Relaxed structures from a DFT study of B at the Σ11 (332)[1-10] symmetric tilt grain boundary in bcc Mo

They can include metastable forms and reference structures, such as a clean host or a free molecule. Learned potentials proposed many of the starting structures, and made any amorphous part.

A slab (BMo151), relaxed in r2SCAN with the first 24 atoms held:
152
Lattice="8.9117 5.225 0 -8.9117 5.225 0 0 0 37.54" pbc="T T F"
Mo -0.002 0.821 16.909
Mo -4.458 6.046 16.909
Mo -0.002 6.046 16.909
Mo 4.454 6.046 16.909
Mo -2.23 2.281 17.808
Mo 2.226 2.281 17.808
Mo -2.23 7.506 17.808
Mo 2.226 7.506 17.808
Mo -4.458 3.699 18.123
Mo -0.002 3.699 18.123
Mo 4.454 3.699 18.123
Mo -0.002 8.924 18.123
Mo -0.002 1.111 19.419
Mo -4.458 6.336 19.419
Mo -0.002 6.336 19.419
Mo 4.454 6.336 19.419
Mo -6.686 4.928 19.713
Mo -2.23 4.928 19.713
Mo 2.226 4.928 19.713
Mo 6.682 4.928 19.713
Mo -4.458 3.476 20.641
Mo -0.002 3.476 20.641
Mo 4.454 3.476 20.641
Mo -0.002 8.701 20.641
Mo -4.458 4.199 6.487
Mo -0.002 4.199 6.487
Mo 4.454 4.199 6.487
Mo -0.002 9.424 6.487
Mo -6.686 5.54 7.046
Mo -2.231 5.54 7.046
Mo 2.225 5.54 7.046
Mo 6.681 5.54 7.046
Mo -0.002 1.807 7.62
Mo -4.458 7.032 7.62
Mo -0.002 7.032 7.62
Mo 4.454 7.032 7.62
Mo -2.228 3.154 8.18
Mo 2.228 3.154 8.18
Mo -2.228 8.379 8.18
Mo 2.228 8.379 8.18
Mo -4.457 4.621 8.91
Mo -0.001 4.621 8.91
Mo 4.455 4.621 8.91
Mo -0.001 9.846 8.91
Mo -6.685 6.01 9.569
Mo -2.229 6.01 9.569
Mo 2.227 6.01 9.569
Mo 6.683 6.01 9.569
Mo 0 2.244 10.252
Mo -4.456 7.468 10.252
Mo 0 7.468 10.251
Mo 4.456 7.468 10.252
Mo -2.23 3.654 10.927
Mo 2.225 3.654 10.927
Mo -2.23 8.879 10.927
Mo 2.225 8.879 10.927
Mo -4.457 5.084 11.63
Mo -0.001 5.084 11.63
Mo 4.455 5.084 11.63
Mo -0.001 10.309 11.63
Mo -6.686 6.515 12.287
Mo -2.23 6.516 12.287
Mo 2.226 6.515 12.287
Mo 6.681 6.515 12.287
Mo -4.458 2.719 12.956
Mo -0.003 2.719 12.956
Mo 4.453 2.719 12.956
Mo -0.003 7.944 12.956
Mo -6.686 4.138 13.64
Mo -2.23 4.138 13.64
Mo 2.226 4.138 13.64
Mo 6.682 4.139 13.64
Mo -0.003 0.335 14.276
Mo -4.459 5.56 14.276
Mo -0.003 5.56 14.276
Mo 4.453 5.56 14.276
Mo -2.23 1.765 14.979
Mo 2.225 1.765 14.979
Mo -2.23 6.99 14.979
Mo 2.226 6.99 14.979
Mo -4.459 3.173 15.62
Mo -0.003 3.173 15.62
Mo 4.453 3.173 15.619
Mo -0.003 8.398 15.619
Mo -6.687 4.621 16.31
Mo -2.231 4.621 16.31
Mo 2.225 4.621 16.31
Mo 6.681 4.621 16.311
Mo -2.23 2.048 21.224
Mo 2.226 2.047 21.228
Mo -2.23 7.27 21.227
Mo 2.226 7.271 21.23
Mo -0.002 0.6 21.922
Mo -4.46 5.823 21.92
Mo -0.001 5.823 21.921
Mo 4.454 5.825 21.922
Mo -6.685 4.416 22.561
Mo -2.229 4.416 22.562
Mo 2.226 4.417 22.561
Mo 6.684 4.419 22.554
Mo -4.457 2.985 23.265
Mo -0.003 2.986 23.265
Mo 4.458 2.989 23.266
Mo -0.003 8.212 23.269
Mo -2.228 1.565 23.905
Mo 2.225 1.566 23.9
Mo -2.228 6.789 23.895
Mo 2.231 6.791 23.902
Mo 0.001 0.146 24.585
Mo -4.459 5.367 24.581
Mo 0.002 5.369 24.587
Mo 4.455 5.371 24.585
Mo -6.683 3.94 25.255
Mo -2.228 3.939 25.258
Mo 2.222 3.941 25.253
Mo 6.686 3.942 25.253
Mo -0.001 2.51 25.92
Mo -4.462 7.734 25.886
Mo 0.003 7.733 25.899
Mo 4.459 7.736 25.922
Mo -6.687 6.3 26.62
Mo -2.23 6.301 26.597
Mo 2.229 6.305 26.627
Mo 6.684 6.305 26.619
Mo -4.452 4.881 27.295
Mo 0.001 4.888 27.304
Mo 4.454 4.894 27.294
Mo 0.01 10.117 27.3
Mo -2.22 8.667 27.926
Mo -2.222 3.433 27.982
Mo 2.222 3.438 27.98
Mo 2.225 8.664 27.985
Mo -4.455 7.277 28.548
Mo -0.002 2.032 28.647
Mo -0.009 7.279 28.602
Mo 4.47 7.265 28.648
Mo 6.691 5.772 29.337
Mo -6.65 5.828 29.385
Mo 2.248 5.8 29.379
Mo -2.241 5.861 29.358
Mo 4.48 4.423 29.902
Mo -4.453 4.484 29.944
Mo 0.013 4.482 29.939
Mo -0.033 9.653 29.924
B -1.783 8.063 30.088
Mo 2.26 2.943 30.487
Mo -2.22 2.997 30.5
Mo 2.197 8.175 30.49
Mo -4.189 6.955 30.902
Mo -0.058 6.909 31.021
Mo -0.015 1.624 31.051
Mo 4.483 6.851 31.05

A slab (Mo151), relaxed in r2SCAN with the first 24 atoms held:
151
Lattice="8.9117 5.225 0 -8.9117 5.225 0 0 0 37.54" pbc="T T F"
Mo -0.002 0.821 16.91
Mo -4.457 6.046 16.91
Mo -0.002 6.046 16.91
Mo 4.454 6.046 16.91
Mo -2.23 2.281 17.808
Mo 2.226 2.281 17.808
Mo -2.23 7.506 17.808
Mo 2.226 7.506 17.808
Mo -4.458 3.699 18.123
Mo -0.002 3.699 18.123
Mo 4.454 3.699 18.123
Mo -0.002 8.924 18.123
Mo -0.002 1.111 19.419
Mo -4.457 6.336 19.419
Mo -0.002 6.336 19.419
Mo 4.454 6.336 19.419
Mo -6.685 4.928 19.713
Mo -2.23 4.928 19.713
Mo 2.226 4.928 19.713
Mo 6.682 4.928 19.713
Mo -4.458 3.476 20.641
Mo -0.002 3.476 20.641
Mo 4.454 3.476 20.641
Mo -0.002 8.701 20.641
Mo -4.458 4.2 6.487
Mo -0.002 4.2 6.487
Mo 4.454 4.2 6.487
Mo -0.002 9.425 6.487
Mo -6.686 5.541 7.047
Mo -2.23 5.541 7.047
Mo 2.226 5.541 7.047
Mo 6.681 5.541 7.047
Mo -0.001 1.808 7.62
Mo -4.457 7.033 7.62
Mo -0.002 7.033 7.62
Mo 4.454 7.033 7.62
Mo -2.228 3.155 8.18
Mo 2.228 3.155 8.18
Mo -2.228 8.38 8.18
Mo 2.228 8.38 8.18
Mo -4.456 4.622 8.91
Mo 0 4.622 8.91
Mo 4.455 4.622 8.91
Mo 0 9.847 8.91
Mo -6.685 6.011 9.57
Mo -2.229 6.011 9.57
Mo 2.227 6.011 9.569
Mo 6.683 6.011 9.57
Mo 0 2.244 10.252
Mo -4.456 7.469 10.252
Mo 0 7.469 10.252
Mo 4.456 7.469 10.252
Mo -2.23 3.654 10.927
Mo 2.226 3.654 10.927
Mo -2.23 8.879 10.927
Mo 2.226 8.879 10.927
Mo -4.457 5.084 11.63
Mo -0.001 5.084 11.63
Mo 4.455 5.084 11.63
Mo -0.001 10.309 11.63
Mo -6.686 6.516 12.287
Mo -2.23 6.516 12.287
Mo 2.226 6.516 12.287
Mo 6.682 6.516 12.287
Mo -4.458 2.72 12.956
Mo -0.003 2.72 12.956
Mo 4.454 2.72 12.956
Mo -0.002 7.945 12.956
Mo -6.685 4.139 13.641
Mo -2.23 4.139 13.641
Mo 2.226 4.139 13.641
Mo 6.682 4.139 13.641
Mo -0.003 0.335 14.276
Mo -4.459 5.56 14.276
Mo -0.003 5.56 14.276
Mo 4.453 5.56 14.276
Mo -2.23 1.766 14.98
Mo 2.226 1.765 14.98
Mo -2.23 6.991 14.98
Mo 2.226 6.99 14.98
Mo -4.458 3.173 15.62
Mo -0.003 3.174 15.62
Mo 4.453 3.174 15.62
Mo -0.003 8.399 15.62
Mo -6.687 4.621 16.311
Mo -2.23 4.622 16.311
Mo 2.226 4.621 16.311
Mo 6.681 4.622 16.312
Mo -2.231 2.046 21.225
Mo 2.225 2.047 21.23
Mo -2.231 7.27 21.225
Mo 2.224 7.271 21.231
Mo -0.003 0.599 21.921
Mo -4.459 5.823 21.921
Mo -0.004 5.823 21.921
Mo 4.452 5.824 21.921
Mo -6.687 4.416 22.558
Mo -2.23 4.416 22.563
Mo 2.225 4.415 22.559
Mo 6.682 4.417 22.555
Mo -4.457 2.985 23.266
Mo -0.006 2.985 23.266
Mo 4.46 2.99 23.27
Mo -0.012 8.214 23.27
Mo -2.231 1.558 23.901
Mo 2.225 1.565 23.897
Mo -2.231 6.79 23.901
Mo 2.227 6.79 23.898
Mo -0.002 0.142 24.585
Mo -4.463 5.369 24.581
Mo 0 5.369 24.583
Mo 4.452 5.366 24.585
Mo -6.686 3.939 25.249
Mo -2.232 3.947 25.259
Mo 2.221 3.94 25.251
Mo 6.68 3.939 25.282
Mo -0.006 2.51 25.912
Mo -4.463 7.729 25.9
Mo 0.002 7.73 25.898
Mo 4.458 7.735 25.914
Mo -6.69 6.299 26.616
Mo -2.234 6.316 26.605
Mo 2.228 6.3 26.616
Mo 6.679 6.308 26.609
Mo -4.458 4.886 27.297
Mo -0.003 4.886 27.297
Mo 4.449 4.888 27.296
Mo 0.002 10.114 27.295
Mo -2.231 3.446 27.972
Mo 2.218 3.426 27.97
Mo -2.23 8.675 27.986
Mo 2.231 8.651 27.97
Mo -0.016 2.04 28.629
Mo -4.43 7.275 28.595
Mo -0.032 7.273 28.589
Mo 4.466 7.265 28.631
Mo 6.68 5.798 29.298
Mo -6.684 5.816 29.366
Mo -2.231 5.806 29.389
Mo 2.222 5.817 29.367
Mo 4.439 4.448 29.893
Mo -4.482 4.475 29.938
Mo 0.017 4.476 29.939
Mo 0.012 9.675 29.893
Mo 2.255 2.938 30.477
Mo -2.234 2.983 30.497
Mo 2.191 8.162 30.476
Mo -4.35 6.876 30.945
Mo -0.127 6.878 30.939
Mo -0.043 1.608 31.036
Mo 4.489 6.833 31.038
